Relaxed structures from a DFT study of these cases:
- a 2-atom Ta cluster on bare TiC(100)
- a single Ta adatom on bare TiC(100)
- a 3-atom Ta cluster on bare TiC(100)
- a 4-atom Ta cluster on bare TiC(100)
- a 5-atom Ta cluster on bare TiC(100)
- a 6-atom Ta cluster on bare TiC(100)

They can include metastable forms and reference structures, such as a clean host or a free molecule. Learned potentials proposed many of the starting structures, and made any amorphous part.

A slab (C52TaTi52), relaxed in r2SCAN+rVV10 with the first 52 atoms held:
105
Lattice="11.0156 0 0 0 11.0156 0 0 0 25" pbc="T T F"
C 0 0 2
Ti 2.118 0.424 2
C 4.237 0.847 2
Ti 6.355 1.271 2
C 8.474 1.695 2
Ti 10.592 2.118 2
C 1.695 2.542 2
Ti 3.813 2.966 2
C 5.932 3.389 2
Ti 8.05 3.813 2
C 10.168 4.237 2
Ti 1.271 4.66 2
C 3.389 5.084 2
Ti 5.508 5.508 2
C 7.626 5.932 2
Ti 9.745 6.355 2
C 0.847 6.779 2
Ti 2.966 7.202 2
C 5.084 7.626 2
Ti 7.202 8.05 2
C 9.321 8.474 2
Ti 0.424 8.897 2
C 2.542 9.321 2
Ti 4.66 9.745 2
C 6.779 10.168 2
Ti 8.897 10.592 2
Ti 0 0 4.16
C 2.118 0.424 4.16
Ti 4.237 0.847 4.16
C 6.355 1.271 4.16
Ti 8.474 1.695 4.16
C 10.592 2.118 4.16
Ti 1.695 2.542 4.16
C 3.813 2.966 4.16
Ti 5.932 3.389 4.16
C 8.05 3.813 4.16
Ti 10.168 4.237 4.16
C 1.271 4.66 4.16
Ti 3.389 5.084 4.16
C 5.508 5.508 4.16
Ti 7.626 5.932 4.16
C 9.745 6.355 4.16
Ti 0.847 6.779 4.16
C 2.966 7.202 4.16
Ti 5.084 7.626 4.16
C 7.202 8.05 4.16
Ti 9.321 8.474 4.16
C 0.424 8.897 4.16
Ti 2.542 9.321 4.16
C 4.66 9.745 4.16
Ti 6.779 10.168 4.16
C 8.897 10.592 4.16
Ti 2.124 0.418 6.288
C 4.253 0.855 6.35
Ti 6.366 1.283 6.283
C 8.467 1.697 6.315
Ti 10.612 2.118 6.282
C 1.695 2.542 6.314
Ti 3.793 2.966 6.282
C 5.938 3.387 6.315
Ti 8.039 3.801 6.283
C 10.153 4.229 6.35
Ti 1.265 4.666 6.288
C 3.372 5.094 6.311
Ti 5.498 5.533 6.283
Ti 9.735 6.341 6.311
C 0.842 6.777 6.317
Ti 2.959 7.21 6.288
C 5.085 7.632 6.321
Ti 7.202 8.05 6.294
C 9.32 8.468 6.321
Ti 0.43 8.889 6.288
C 2.548 9.322 6.317
Ti 4.67 9.759 6.311
Ti 8.907 10.567 6.283
C 0.018 11.006 6.311
C 7.622 5.923 6.351
C 6.783 10.177 6.351
Ti 4.199 0.85 8.433
Ti 8.658 1.564 8.365
Ti 1.695 2.542 8.393
Ti 5.747 3.52 8.365
Ti 10.206 4.234 8.433
Ti 3.332 5.125 8.382
Ti 7.604 5.976 8.438
Ti 0.838 6.786 8.392
Ti 5.066 7.643 8.394
Ti 9.339 8.457 8.394
Ti 2.552 9.314 8.392
Ti 6.801 10.124 8.438
Ti 0.058 10.975 8.382
C 2.148 0.424 8.507
C 10.637 2.092 8.495
C 3.768 2.992 8.495
C 1.242 4.66 8.507
C 5.466 5.548 8.494
C 9.737 6.345 8.508
C 2.956 7.215 8.498
C 7.202 8.05 8.523
C 0.433 8.884 8.498
C 4.668 9.755 8.508
C 8.939 10.551 8.494
C 6.403 1.331 8.855
C 8.002 3.753 8.854
Ta 7.202 2.542 10.217

A slab (C52TaTi52), relaxed in RPBE with the first 52 atoms held:
105
Lattice="11.0156 0 0 0 11.0156 0 0 0 25" pbc="T T F"
C 0 0 2
Ti 2.118 0.424 2
C 4.237 0.847 2
Ti 6.355 1.271 2
C 8.474 1.695 2
Ti 10.592 2.118 2
C 1.695 2.542 2
Ti 3.813 2.966 2
C 5.932 3.389 2
Ti 8.05 3.813 2
C 10.168 4.237 2
Ti 1.271 4.66 2
C 3.389 5.084 2
Ti 5.508 5.508 2
C 7.626 5.932 2
Ti 9.745 6.355 2
C 0.847 6.779 2
Ti 2.966 7.202 2
C 5.084 7.626 2
Ti 7.202 8.05 2
C 9.321 8.474 2
Ti 0.424 8.897 2
C 2.542 9.321 2
Ti 4.66 9.745 2
C 6.779 10.168 2
Ti 8.897 10.592 2
Ti 0 0 4.16
C 2.118 0.424 4.16
Ti 4.237 0.847 4.16
C 6.355 1.271 4.16
Ti 8.474 1.695 4.16
C 10.592 2.118 4.16
Ti 1.695 2.542 4.16
C 3.813 2.966 4.16
Ti 5.932 3.389 4.16
C 8.05 3.813 4.16
Ti 10.168 4.237 4.16
C 1.271 4.66 4.16
Ti 3.389 5.084 4.16
C 5.508 5.508 4.16
Ti 7.626 5.932 4.16
C 9.745 6.355 4.16
Ti 0.847 6.779 4.16
C 2.966 7.202 4.16
Ti 5.084 7.626 4.16
C 7.202 8.05 4.16
Ti 9.321 8.474 4.16
C 0.424 8.897 4.16
Ti 2.542 9.321 4.16
C 4.66 9.745 4.16
Ti 6.779 10.168 4.16
C 8.897 10.592 4.16
Ti 2.125 0.42 6.316
Ti 6.365 1.282 6.302
C 8.466 1.698 6.345
Ti 10.609 2.118 6.309
C 1.695 2.542 6.343
Ti 3.796 2.966 6.309
C 5.939 3.387 6.345
Ti 8.04 3.803 6.302
Ti 1.264 4.664 6.316
C 3.373 5.093 6.339
Ti 5.5 5.53 6.31
Ti 9.736 6.341 6.338
C 0.842 6.777 6.345
Ti 2.96 7.21 6.315
C 5.085 7.632 6.349
Ti 7.202 8.05 6.323
C 9.32 8.468 6.349
Ti 0.429 8.889 6.315
C 2.547 9.323 6.345
Ti 4.669 9.758 6.338
Ti 8.905 10.57 6.311
C 0.016 11.007 6.339
C 4.252 0.854 6.378
C 10.153 4.23 6.378
C 7.622 5.923 6.38
C 6.783 10.177 6.38
Ti 8.642 1.574 8.424
Ti 1.695 2.542 8.446
Ti 5.762 3.51 8.424
Ti 3.336 5.122 8.435
Ti 0.839 6.784 8.446
Ti 5.067 7.644 8.448
Ti 9.338 8.456 8.448
Ti 2.551 9.316 8.446
Ti 0.053 10.978 8.435
Ti 4.202 0.852 8.489
Ti 10.204 4.233 8.489
Ti 7.604 5.974 8.495
Ti 6.801 10.126 8.494
C 2.146 0.425 8.579
C 10.634 2.094 8.564
C 3.771 2.991 8.564
C 1.243 4.659 8.579
C 5.468 5.546 8.563
C 9.739 6.346 8.577
C 2.957 7.215 8.569
C 7.202 8.05 8.597
C 0.433 8.885 8.569
C 4.667 9.754 8.577
C 8.937 10.554 8.563
C 6.397 1.324 8.969
C 8.008 3.76 8.969
Ta 7.202 2.542 10.341

A slab (C52TaTi52), relaxed in PBEsol with the first 52 atoms held:
105
Lattice="11.0156 0 0 0 11.0156 0 0 0 25" pbc="T T F"
C 0 0 2
Ti 2.118 0.424 2
C 4.237 0.847 2
Ti 6.355 1.271 2
C 8.474 1.695 2
Ti 10.592 2.118 2
C 1.695 2.542 2
Ti 3.813 2.966 2
C 5.932 3.389 2
Ti 8.05 3.813 2
C 10.168 4.237 2
Ti 1.271 4.66 2
C 3.389 5.084 2
Ti 5.508 5.508 2
C 7.626 5.932 2
Ti 9.745 6.355 2
C 0.847 6.779 2
Ti 2.966 7.202 2
C 5.084 7.626 2
Ti 7.202 8.05 2
C 9.321 8.474 2
Ti 0.424 8.897 2
C 2.542 9.321 2
Ti 4.66 9.745 2
C 6.779 10.168 2
Ti 8.897 10.592 2
Ti 0 0 4.16
C 2.118 0.424 4.16
Ti 4.237 0.847 4.16
C 6.355 1.271 4.16
Ti 8.474 1.695 4.16
C 10.592 2.118 4.16
Ti 1.695 2.542 4.16
C 3.813 2.966 4.16
Ti 5.932 3.389 4.16
C 8.05 3.813 4.16
Ti 10.168 4.237 4.16
C 1.271 4.66 4.16
Ti 3.389 5.084 4.16
C 5.508 5.508 4.16
Ti 7.626 5.932 4.16
C 9.745 6.355 4.16
Ti 0.847 6.779 4.16
C 2.966 7.202 4.16
Ti 5.084 7.626 4.16
C 7.202 8.05 4.16
Ti 9.321 8.474 4.16
C 0.424 8.897 4.16
Ti 2.542 9.321 4.16
C 4.66 9.745 4.16
Ti 6.779 10.168 4.16
C 8.897 10.592 4.16
Ti 2.124 0.419 6.269
C 4.25 0.855 6.321
Ti 6.366 1.283 6.274
C 8.47 1.694 6.285
Ti 10.613 2.117 6.26
C 1.695 2.542 6.289
Ti 3.792 2.967 6.26
C 5.935 3.389 6.285
Ti 8.039 3.801 6.274
C 10.155 4.229 6.321
Ti 1.265 4.665 6.269
C 3.372 5.094 6.286
Ti 5.497 5.535 6.261
C 7.621 5.924 6.323
Ti 9.736 6.341 6.288
C 0.842 6.777 6.292
Ti 2.959 7.211 6.268
C 5.084 7.633 6.295
Ti 7.202 8.05 6.274
C 9.321 8.466 6.295
Ti 0.43 8.888 6.268
C 2.548 9.323 6.292
Ti 4.669 9.759 6.288
C 6.784 10.176 6.323
Ti 8.908 10.565 6.262
C 0.017 11.006 6.286
Ti 8.656 1.564 8.318
Ti 5.749 3.52 8.318
Ti 3.335 5.124 8.34
Ti 0.839 6.783 8.349
Ti 2.551 9.317 8.349
Ti 0.055 10.976 8.34
Ti 4.201 0.855 8.386
Ti 1.695 2.542 8.351
Ti 10.204 4.229 8.386
Ti 7.602 5.973 8.389
Ti 5.067 7.646 8.352
Ti 9.338 8.453 8.352
Ti 6.803 10.127 8.39
C 2.146 0.424 8.467
C 10.641 2.092 8.459
C 3.764 2.992 8.459
C 1.243 4.66 8.467
C 5.464 5.553 8.457
C 9.737 6.344 8.47
C 2.955 7.217 8.459
C 7.202 8.05 8.48
C 0.434 8.883 8.459
C 4.668 9.755 8.47
C 8.941 10.546 8.457
C 6.403 1.332 8.777
C 8.002 3.752 8.777
Ta 7.203 2.542 10.147

A slab (C52Ta2Ti52, net moment 0.9 μB), relaxed in r2SCAN+rVV10 with the first 52 atoms held:
106
Lattice="11.0156 0 0 0 11.0156 0 0 0 25" pbc="T T F"
C 0 0 2
Ti 2.118 0.424 2
C 4.237 0.847 2
Ti 6.355 1.271 2
C 8.474 1.695 2
Ti 10.592 2.118 2
C 1.695 2.542 2
Ti 3.813 2.966 2
C 5.932 3.389 2
Ti 8.05 3.813 2
C 10.168 4.237 2
Ti 1.271 4.66 2
C 3.389 5.084 2
Ti 5.508 5.508 2
C 7.626 5.932 2
Ti 9.745 6.355 2
C 0.847 6.779 2
Ti 2.966 7.202 2
C 5.084 7.626 2
Ti 7.202 8.05 2
C 9.321 8.474 2
Ti 0.424 8.897 2
C 2.542 9.321 2
Ti 4.66 9.745 2
C 6.779 10.168 2
Ti 8.897 10.592 2
Ti 0 0 4.16
C 2.118 0.424 4.16
Ti 4.237 0.847 4.16
C 6.355 1.271 4.16
Ti 8.474 1.695 4.16
C 10.592 2.118 4.16
Ti 1.695 2.542 4.16
C 3.813 2.966 4.16
Ti 5.932 3.389 4.16
C 8.05 3.813 4.16
Ti 10.168 4.237 4.16
C 1.271 4.66 4.16
Ti 3.389 5.084 4.16
C 5.508 5.508 4.16
Ti 7.626 5.932 4.16
C 9.745 6.355 4.16
Ti 0.847 6.779 4.16
C 2.966 7.202 4.16
Ti 5.084 7.626 4.16
C 7.202 8.05 4.16
Ti 9.321 8.474 4.16
C 0.424 8.897 4.16
Ti 2.542 9.321 4.16
C 4.66 9.745 4.16
Ti 6.779 10.168 4.16
C 8.897 10.592 4.16
C 2.542 9.321 6.234
Ti 2.121 0.433 6.262
C 4.237 0.85 6.321
Ti 6.382 1.281 6.279
C 8.477 1.69 6.324
Ti 10.598 2.107 6.302
C 1.698 2.53 6.346
Ti 3.816 2.988 6.279
C 5.936 3.407 6.316
Ti 8.05 3.813 6.282
C 10.164 4.219 6.316
Ti 1.268 4.638 6.279
C 3.386 5.096 6.346
Ti 5.502 5.519 6.302
C 7.622 5.936 6.323
Ti 9.718 6.346 6.279
C 0.847 6.777 6.321
Ti 2.963 7.193 6.262
Ti 7.192 8.057 6.308
Ti 0.411 8.887 6.265
Ti 4.673 9.755 6.265
Ti 8.907 10.585 6.308
C 5.072 7.643 6.38
C 9.323 8.471 6.355
C 6.777 10.171 6.355
C 0.012 10.999 6.38
Ti 2.542 9.321 8.222
Ti 4.353 1.02 8.353
Ti 8.475 1.707 8.392
Ti 1.696 2.568 8.429
Ti 5.963 3.436 8.383
Ti 10.136 4.19 8.383
Ti 3.388 5.058 8.428
Ti 7.625 5.919 8.392
Ti 0.731 6.607 8.353
Ti 9.277 8.44 8.435
Ti 6.822 10.202 8.435
Ti 10.973 0.02 8.48
C 6.386 1.313 8.495
C 10.602 2.082 8.519
C 3.832 3.02 8.502
C 8.05 3.813 8.503
C 1.252 4.606 8.502
C 5.497 5.545 8.519
C 9.713 6.314 8.495
Ti 5.126 7.606 8.48
C 7.196 8.056 8.531
C 8.904 10.585 8.531
C 2.205 0.405 8.848
C 2.879 7.221 8.848
C 0.465 8.822 8.843
C 4.619 9.82 8.843
Ta 1.74 8.129 10.27
Ta 3.344 10.513 10.27

A slab (C52Ta2Ti52), relaxed in RPBE with the first 52 atoms held:
106
Lattice="11.0156 0 0 0 11.0156 0 0 0 25" pbc="T T F"
C 0 0 2
Ti 2.118 0.424 2
C 4.237 0.847 2
Ti 6.355 1.271 2
C 8.474 1.695 2
Ti 10.592 2.118 2
C 1.695 2.542 2
Ti 3.813 2.966 2
C 5.932 3.389 2
Ti 8.05 3.813 2
C 10.168 4.237 2
Ti 1.271 4.66 2
C 3.389 5.084 2
Ti 5.508 5.508 2
C 7.626 5.932 2
Ti 9.745 6.355 2
C 0.847 6.779 2
Ti 2.966 7.202 2
C 5.084 7.626 2
Ti 7.202 8.05 2
C 9.321 8.474 2
Ti 0.424 8.897 2
C 2.542 9.321 2
Ti 4.66 9.745 2
C 6.779 10.168 2
Ti 8.897 10.592 2
Ti 0 0 4.16
C 2.118 0.424 4.16
Ti 4.237 0.847 4.16
C 6.355 1.271 4.16
Ti 8.474 1.695 4.16
C 10.592 2.118 4.16
Ti 1.695 2.542 4.16
C 3.813 2.966 4.16
Ti 5.932 3.389 4.16
C 8.05 3.813 4.16
Ti 10.168 4.237 4.16
C 1.271 4.66 4.16
Ti 3.389 5.084 4.16
C 5.508 5.508 4.16
Ti 7.626 5.932 4.16
C 9.745 6.355 4.16
Ti 0.847 6.779 4.16
C 2.966 7.202 4.16
Ti 5.084 7.626 4.16
C 7.202 8.05 4.16
Ti 9.321 8.474 4.16
C 0.424 8.897 4.16
Ti 2.542 9.321 4.16
C 4.66 9.745 4.16
Ti 6.779 10.168 4.16
C 8.897 10.592 4.16
Ti 2.121 0.428 6.281
Ti 6.381 1.28 6.306
Ti 10.599 2.107 6.331
Ti 3.815 2.987 6.305
C 5.935 3.406 6.343
Ti 8.05 3.813 6.31
C 10.164 4.22 6.343
Ti 1.269 4.639 6.305
Ti 5.501 5.52 6.331
Ti 9.719 6.347 6.306
Ti 2.963 7.199 6.281
Ti 7.192 8.057 6.337
Ti 0.415 8.89 6.285
C 2.542 9.321 6.268
Ti 4.669 9.752 6.284
Ti 8.907 10.585 6.337
C 4.237 0.849 6.351
C 8.478 1.69 6.352
C 1.698 2.531 6.375
C 3.386 5.096 6.375
C 7.622 5.936 6.352
C 0.847 6.777 6.351
C 5.07 7.644 6.414
C 9.323 8.472 6.384
C 6.777 10.171 6.384
C 0.014 10.998 6.414
Ti 2.542 9.321 8.293
Ti 4.344 1.007 8.399
Ti 8.476 1.707 8.445
Ti 5.96 3.433 8.435
Ti 10.139 4.194 8.435
Ti 7.623 5.919 8.445
Ti 0.74 6.619 8.399
Ti 10.974 0.019 8.544
Ti 1.696 2.567 8.484
Ti 3.389 5.06 8.484
Ti 5.126 7.607 8.544
Ti 9.278 8.441 8.491
Ti 6.821 10.2 8.491
C 6.381 1.311 8.564
C 10.601 2.084 8.59
C 3.833 3.016 8.572
C 8.05 3.813 8.575
C 1.252 4.611 8.572
C 5.499 5.543 8.59
C 9.719 6.315 8.564
C 7.198 8.054 8.605
C 8.902 10.588 8.605
C 2.207 0.414 8.965
C 2.877 7.213 8.966
C 0.46 8.818 8.958
C 4.624 9.824 8.958
Ta 1.751 8.15 10.393
Ta 3.333 10.493 10.393

A slab (C52Ta2Ti52), relaxed in PBEsol with the first 52 atoms held:
106
Lattice="11.0156 0 0 0 11.0156 0 0 0 25" pbc="T T F"
C 0 0 2
Ti 2.118 0.424 2
C 4.237 0.847 2
Ti 6.355 1.271 2
C 8.474 1.695 2
Ti 10.592 2.118 2
C 1.695 2.542 2
Ti 3.813 2.966 2
C 5.932 3.389 2
Ti 8.05 3.813 2
C 10.168 4.237 2
Ti 1.271 4.66 2
C 3.389 5.084 2
Ti 5.508 5.508 2
C 7.626 5.932 2
Ti 9.745 6.355 2
C 0.847 6.779 2
Ti 2.966 7.202 2
C 5.084 7.626 2
Ti 7.202 8.05 2
C 9.321 8.474 2
Ti 0.424 8.897 2
C 2.542 9.321 2
Ti 4.66 9.745 2
C 6.779 10.168 2
Ti 8.897 10.592 2
Ti 0 0 4.16
C 2.118 0.424 4.16
Ti 4.237 0.847 4.16
C 6.355 1.271 4.16
Ti 8.474 1.695 4.16
C 10.592 2.118 4.16
Ti 1.695 2.542 4.16
C 3.813 2.966 4.16
Ti 5.932 3.389 4.16
C 8.05 3.813 4.16
Ti 10.168 4.237 4.16
C 1.271 4.66 4.16
Ti 3.389 5.084 4.16
C 5.508 5.508 4.16
Ti 7.626 5.932 4.16
C 9.745 6.355 4.16
Ti 0.847 6.779 4.16
C 2.966 7.202 4.16
Ti 5.084 7.626 4.16
C 7.202 8.05 4.16
Ti 9.321 8.474 4.16
C 0.424 8.897 4.16
Ti 2.542 9.321 4.16
C 4.66 9.745 4.16
Ti 6.779 10.168 4.16
C 8.897 10.592 4.16
C 2.542 9.321 6.193
Ti 2.122 0.432 6.253
C 4.24 0.852 6.292
Ti 6.384 1.282 6.26
C 8.479 1.691 6.299
Ti 10.599 2.107 6.282
C 1.699 2.533 6.319
Ti 3.816 2.989 6.259
C 5.936 3.406 6.29
Ti 8.05 3.813 6.265
C 10.164 4.22 6.29
Ti 1.268 4.637 6.259
C 3.385 5.093 6.319
Ti 5.501 5.519 6.282
C 7.62 5.935 6.298
Ti 9.716 6.344 6.26
C 0.844 6.774 6.292
Ti 2.962 7.194 6.253
Ti 7.192 8.056 6.287
C 9.32 8.47 6.326
Ti 0.411 8.888 6.256
Ti 4.673 9.754 6.256
C 6.78 10.172 6.326
Ti 8.907 10.585 6.287
C 5.073 7.641 6.351
C 0.011 11.001 6.351
Ti 2.542 9.321 8.166
Ti 4.348 1.01 8.303
Ti 5.96 3.432 8.342
Ti 10.14 4.194 8.342
Ti 0.737 6.616 8.303
Ti 10.98 0.016 8.433
Ti 8.48 1.706 8.351
Ti 1.698 2.566 8.384
Ti 3.386 5.06 8.384
Ti 7.62 5.92 8.351
Ti 5.12 7.61 8.433
Ti 9.278 8.441 8.39
Ti 6.822 10.201 8.39
C 6.386 1.312 8.459
C 10.602 2.083 8.48
C 3.833 3.018 8.464
C 8.05 3.813 8.465
C 1.251 4.609 8.464
C 5.498 5.543 8.48
C 9.714 6.314 8.459
C 7.196 8.055 8.491
C 8.904 10.587 8.491
C 2.212 0.406 8.78
C 2.872 7.22 8.78
C 0.468 8.816 8.774
C 4.616 9.826 8.774
Ta 1.758 8.161 10.213
Ta 3.326 10.481 10.213

A slab (C52Ta3Ti52, net moment 0.1 μB), relaxed in r2SCAN+rVV10 with the first 52 atoms held:
107
Lattice="11.0156 0 0 0 11.0156 0 0 0 25" pbc="T T F"
C 0 0 2
Ti 2.118 0.424 2
C 4.237 0.847 2
Ti 6.355 1.271 2
C 8.474 1.695 2
Ti 10.592 2.118 2
C 1.695 2.542 2
Ti 3.813 2.966 2
C 5.932 3.389 2
Ti 8.05 3.813 2
C 10.168 4.237 2
Ti 1.271 4.66 2
C 3.389 5.084 2
Ti 5.508 5.508 2
C 7.626 5.932 2
Ti 9.745 6.355 2
C 0.847 6.779 2
Ti 2.966 7.202 2
C 5.084 7.626 2
Ti 7.202 8.05 2
C 9.321 8.474 2
Ti 0.424 8.897 2
C 2.542 9.321 2
Ti 4.66 9.745 2
C 6.779 10.168 2
Ti 8.897 10.592 2
Ti 0 0 4.16
C 2.118 0.424 4.16
Ti 4.237 0.847 4.16
C 6.355 1.271 4.16
Ti 8.474 1.695 4.16
C 10.592 2.118 4.16
Ti 1.695 2.542 4.16
C 3.813 2.966 4.16
Ti 5.932 3.389 4.16
C 8.05 3.813 4.16
Ti 10.168 4.237 4.16
C 1.271 4.66 4.16
Ti 3.389 5.084 4.16
C 5.508 5.508 4.16
Ti 7.626 5.932 4.16
C 9.745 6.355 4.16
Ti 0.847 6.779 4.16
C 2.966 7.202 4.16
Ti 5.084 7.626 4.16
C 7.202 8.05 4.16
Ti 9.321 8.474 4.16
C 0.424 8.897 4.16
Ti 2.542 9.321 4.16
C 4.66 9.745 4.16
Ti 6.779 10.168 4.16
C 8.897 10.592 4.16
Ti 6.352 1.267 6.206
Ti 8.898 10.588 6.207
Ti 2.126 0.421 6.286
C 8.464 1.682 6.264
Ti 10.604 2.117 6.285
C 1.689 2.539 6.338
Ti 3.809 2.961 6.297
C 5.933 3.374 6.345
Ti 8.041 3.824 6.284
Ti 1.271 4.662 6.293
C 3.381 5.084 6.32
Ti 5.5 5.519 6.285
C 7.623 5.932 6.342
Ti 9.744 6.354 6.296
C 0.846 6.78 6.322
Ti 2.965 7.202 6.283
C 5.085 7.622 6.326
Ti 7.212 8.051 6.3
Ti 0.424 8.891 6.297
C 2.551 9.319 6.323
Ti 4.658 9.75 6.296
C 6.794 10.189 6.349
C 11.007 11.012 6.345
C 4.249 0.847 6.362
C 10.161 4.24 6.358
C 9.319 8.487 6.363
Ti 8.51 1.74 8.272
Ti 1.713 2.553 8.409
Ti 5.811 3.455 8.407
Ti 10.197 4.292 8.431
Ti 3.356 5.097 8.386
Ti 7.597 5.96 8.416
Ti 0.862 6.776 8.389
Ti 5.06 7.605 8.389
Ti 2.563 9.283 8.391
Ti 6.713 10.07 8.414
Ti 0.108 10.932 8.408
C 2.155 0.414 8.527
Ti 4.17 0.834 8.452
C 3.789 2.969 8.515
C 1.268 4.669 8.51
C 5.49 5.505 8.51
C 9.747 6.39 8.526
C 2.968 7.206 8.508
C 7.204 8.056 8.53
Ti 9.352 8.406 8.454
C 0.441 8.889 8.509
C 4.678 9.746 8.522
C 10.611 2.121 8.673
C 8.043 3.835 8.683
C 6.5 1.4 9.271
C 8.982 10.764 9.257
Ta 9.841 1.361 10.448
Ta 7.639 2.819 10.442
Ta 7.486 0.163 10.631

A slab (C52Ta3Ti52, net moment 2.8 μB), relaxed in r2SCAN+rVV10 with the first 52 atoms held:
107
Lattice="11.0156 0 0 0 11.0156 0 0 0 25" pbc="T T F"
C 0 0 2
Ti 2.118 0.424 2
C 4.237 0.847 2
Ti 6.355 1.271 2
C 8.474 1.695 2
Ti 10.592 2.118 2
C 1.695 2.542 2
Ti 3.813 2.966 2
C 5.932 3.389 2
Ti 8.05 3.813 2
C 10.168 4.237 2
Ti 1.271 4.66 2
C 3.389 5.084 2
Ti 5.508 5.508 2
C 7.626 5.932 2
Ti 9.745 6.355 2
C 0.847 6.779 2
Ti 2.966 7.202 2
C 5.084 7.626 2
Ti 7.202 8.05 2
C 9.321 8.474 2
Ti 0.424 8.897 2
C 2.542 9.321 2
Ti 4.66 9.745 2
C 6.779 10.168 2
Ti 8.897 10.592 2
Ti 0 0 4.16
C 2.118 0.424 4.16
Ti 4.237 0.847 4.16
C 6.355 1.271 4.16
Ti 8.474 1.695 4.16
C 10.592 2.118 4.16
Ti 1.695 2.542 4.16
C 3.813 2.966 4.16
Ti 5.932 3.389 4.16
C 8.05 3.813 4.16
Ti 10.168 4.237 4.16
C 1.271 4.66 4.16
Ti 3.389 5.084 4.16
C 5.508 5.508 4.16
Ti 7.626 5.932 4.16
C 9.745 6.355 4.16
Ti 0.847 6.779 4.16
C 2.966 7.202 4.16
Ti 5.084 7.626 4.16
C 7.202 8.05 4.16
Ti 9.321 8.474 4.16
C 0.424 8.897 4.16
Ti 2.542 9.321 4.16
C 4.66 9.745 4.16
Ti 6.779 10.168 4.16
C 8.897 10.592 4.16
C 9.321 8.474 6.231
C 0.006 0.009 6.308
Ti 2.146 0.434 6.281
C 4.243 0.842 6.326
Ti 6.36 1.258 6.308
C 8.478 1.684 6.343
Ti 10.595 2.143 6.28
C 1.7 2.56 6.316
Ti 3.813 2.966 6.288
C 5.926 3.372 6.316
Ti 8.046 3.788 6.28
C 10.164 4.248 6.343
Ti 1.266 4.673 6.308
C 3.384 5.089 6.326
Ti 5.48 5.497 6.28
C 7.62 5.922 6.308
Ti 9.744 6.344 6.272
Ti 2.956 7.21 6.315
Ti 7.186 8.043 6.274
Ti 0.44 8.904 6.274
Ti 4.671 9.738 6.315
Ti 8.898 10.603 6.272
C 0.833 6.795 6.38
C 5.085 7.625 6.351
C 2.541 9.322 6.351
C 6.793 10.152 6.38
Ti 9.321 8.473 8.214
Ti 0.093 0.136 8.32
Ti 7.534 5.795 8.32
Ti 4.244 0.852 8.401
Ti 8.484 1.705 8.428
Ti 1.719 2.582 8.386
Ti 5.908 3.349 8.386
Ti 10.158 4.226 8.428
Ti 3.382 5.079 8.401
Ti 5.057 7.598 8.436
Ti 2.569 9.35 8.436
C 2.141 0.458 8.488
C 6.359 1.243 8.519
C 10.607 2.163 8.495
C 3.813 2.966 8.503
C 8.035 3.769 8.495
C 1.267 4.688 8.519
C 5.485 5.473 8.488
Ti 0.865 6.774 8.488
C 2.965 7.203 8.531
C 4.662 9.744 8.531
Ti 6.761 10.174 8.488
C 9.658 6.363 8.744
C 7.237 7.965 8.747
C 0.389 8.983 8.747
C 8.984 10.585 8.744
Ta 8.558 7.346 10.342
Ta 10.08 9.603 10.342
Ta 9.314 8.478 12.542

A slab (C52Ta3Ti52, net moment 0.4 μB), relaxed in r2SCAN+rVV10 with the first 52 atoms held:
107
Lattice="11.0156 0 0 0 11.0156 0 0 0 25" pbc="T T F"
C 0 0 2
Ti 2.118 0.424 2
C 4.237 0.847 2
Ti 6.355 1.271 2
C 8.474 1.695 2
Ti 10.592 2.118 2
C 1.695 2.542 2
Ti 3.813 2.966 2
C 5.932 3.389 2
Ti 8.05 3.813 2
C 10.168 4.237 2
Ti 1.271 4.66 2
C 3.389 5.084 2
Ti 5.508 5.508 2
C 7.626 5.932 2
Ti 9.745 6.355 2
C 0.847 6.779 2
Ti 2.966 7.202 2
C 5.084 7.626 2
Ti 7.202 8.05 2
C 9.321 8.474 2
Ti 0.424 8.897 2
C 2.542 9.321 2
Ti 4.66 9.745 2
C 6.779 10.168 2
Ti 8.897 10.592 2
Ti 0 0 4.16
C 2.118 0.424 4.16
Ti 4.237 0.847 4.16
C 6.355 1.271 4.16
Ti 8.474 1.695 4.16
C 10.592 2.118 4.16
Ti 1.695 2.542 4.16
C 3.813 2.966 4.16
Ti 5.932 3.389 4.16
C 8.05 3.813 4.16
Ti 10.168 4.237 4.16
C 1.271 4.66 4.16
Ti 3.389 5.084 4.16
C 5.508 5.508 4.16
Ti 7.626 5.932 4.16
C 9.745 6.355 4.16
Ti 0.847 6.779 4.16
C 2.966 7.202 4.16
Ti 5.084 7.626 4.16
C 7.202 8.05 4.16
Ti 9.321 8.474 4.16
C 0.424 8.897 4.16
Ti 2.542 9.321 4.16
C 4.66 9.745 4.16
Ti 6.779 10.168 4.16
C 8.897 10.592 4.16
Ti 6.35 1.268 6.189
Ti 2.115 0.416 6.287
C 8.473 1.694 6.266
Ti 10.61 2.122 6.287
C 1.698 2.545 6.333
Ti 3.824 2.958 6.299
Ti 8.046 3.82 6.303
C 10.17 4.249 6.343
Ti 1.275 4.668 6.288
C 3.386 5.085 6.324
Ti 5.5 5.512 6.287
C 7.622 5.933 6.339
Ti 9.748 6.354 6.289
C 0.847 6.782 6.322
Ti 2.966 7.203 6.284
C 5.081 7.621 6.325
Ti 7.197 8.047 6.288
C 9.32 8.476 6.339
Ti 0.427 8.897 6.291
C 2.545 9.318 6.324
Ti 4.661 9.752 6.301
C 6.773 10.181 6.349
Ti 8.896 10.589 6.301
C 0.01 11.01 6.343
C 4.247 0.847 6.352
C 5.933 3.373 6.35
Ti 8.564 1.71 8.262
Ti 4.126 0.815 8.444
Ti 1.733 2.572 8.386
Ti 5.846 3.465 8.432
Ti 10.202 4.317 8.427
Ti 3.367 5.102 8.389
Ti 7.612 5.975 8.4
Ti 0.858 6.793 8.39
Ti 5.057 7.606 8.392
Ti 9.337 8.436 8.397
Ti 2.547 9.286 8.39
Ti 6.726 10.061 8.429
Ti 0.062 10.956 8.431
C 2.151 0.42 8.521
C 3.818 2.947 8.529
C 1.278 4.671 8.514
C 5.496 5.489 8.518
C 9.745 6.372 8.51
C 2.969 7.205 8.508
C 7.184 8.056 8.513
C 0.435 8.893 8.508
C 4.665 9.758 8.53
C 10.617 2.124 8.583
C 8.026 3.826 8.607
C 8.878 10.572 8.61
C 6.895 1.394 9.817
Ta 8.416 0.216 10.489
Ta 7.851 3.064 10.491
Ta 10.237 2.057 10.564
